Relaxed crystal structures

V2CAs2 (R-3m), relaxed in r2SCAN+rVV10:
{"group": "R-3m", "cell": {"a": 2.975, "c": 28.971}, "sites": [["V", "6c", 0, 0, 0.371], ["C", "3a", 0, 0, 0], ["As", "6c", 0, 0, 0.2289]]}

Ta2CN2 (R-3m), relaxed in r2SCAN+rVV10:
{"group": "R-3m", "cell": {"a": 3.142, "c": 21.939}, "sites": [["Ta", "6c", 0, 0, 0.397], ["C", "3a", 0, 0, 0], ["N", "6c", 0, 0, 0.23]]}

B2CN2 (Pm), relaxed in r2SCAN+rVV10:
{"group": "Pm", "cell": {"a": 6.683, "b": 2.488, "c": 10.654, "beta": 96.08}, "sites": [["C", "1a", 0, 0, 0], ["C", "1b", 0.0319, 0.5, 0.0639], ["C", "1b", 0.0972, 0.5, 0.1972], ["C", "1a", 0.1289, 0, 0.2615], ["B", "1a", 0.1985, 0, 0.4033], ["N", "1b", 0.2323, 0.5, 0.4713], ["B", "1b", 0.2993, 0.5, 0.604], ["N", "1a", 0.3336, 0, 0.6715], ["B", "1a", 0.4, 0, 0.8047], ["N", "1b", 0.4333, 0.5, 0.8718], ["B", "1b", 0.4958, 0.5, 0.0063], ["N", "1a", 0.5281, 0, 0.0728], ["B", "1a", 0.5904, 0, 0.2071], ["N", "1b", 0.6239, 0.5, 0.2738], ["B", "1b", 0.6931, 0.5, 0.406], ["N", "1a", 0.7285, 0, 0.4733], ["B", "1a", 0.7979, 0, 0.605], ["N", "1b", 0.8336, 0.5, 0.6727], ["B", "1b", 0.901, 0.5, 0.8043], ["N", "1a", 0.936, 0, 0.872]]}

Ta2CN2 (P-3m1), relaxed in r2SCAN+rVV10:
{"group": "P-3m1", "cell": {"a": 3.147, "c": 7.243}, "sites": [["Ta", "2d", "1/3", "2/3", 0.1929], ["C", "1a", 0, 0, 0], ["N", "2d", "2/3", "1/3", 0.3121]]}

B2CN2 (P3m1), relaxed in r2SCAN+rVV10:
{"group": "P3m1", "cell": {"a": 2.491, "c": 16.29}, "sites": [["C", "1a", 0, 0, 0], ["C", "1b", "1/3", "2/3", 0], ["B", "1a", 0, 0, 0.2006], ["N", "1c", "2/3", "1/3", 0.2005], ["B", "1b", "1/3", "2/3", 0.4002], ["N", "1a", 0, 0, 0.4001], ["B", "1c", "2/3", "1/3", 0.5999], ["N", "1b", "1/3", "2/3", 0.5998], ["B", "1a", 0, 0, 0.7996], ["N", "1c", "2/3", "1/3", 0.7995]]}

B2CN2 (R3m), relaxed in r2SCAN+rVV10:
{"group": "R3m", "cell": {"a": 2.545, "c": 62.429}, "sites": [["N", "3a", 0, 0, 0], ["C", "3a", 0, 0, 0.0247], ["N", "3a", 0, 0, 0.1004], ["B", "3a", 0, 0, 0.1251], ["N", "3a", 0, 0, 0.2003], ["B", "3a", 0, 0, 0.225], ["N", "3a", 0, 0, 0.3002], ["B", "3a", 0, 0, 0.3249], ["C", "3a", 0, 0, 0.3989], ["B", "3a", 0, 0, 0.4251], ["N", "3a", 0, 0, 0.5003], ["B", "3a", 0, 0, 0.525], ["N", "3a", 0, 0, 0.6002], ["B", "3a", 0, 0, 0.6249], ["C", "3a", 0, 0, 0.6992], ["C", "3a", 0, 0, 0.7243], ["N", "3a", 0, 0, 0.8003], ["B", "3a", 0, 0, 0.825], ["N", "3a", 0, 0, 0.9002], ["B", "3a", 0, 0, 0.9249]]}
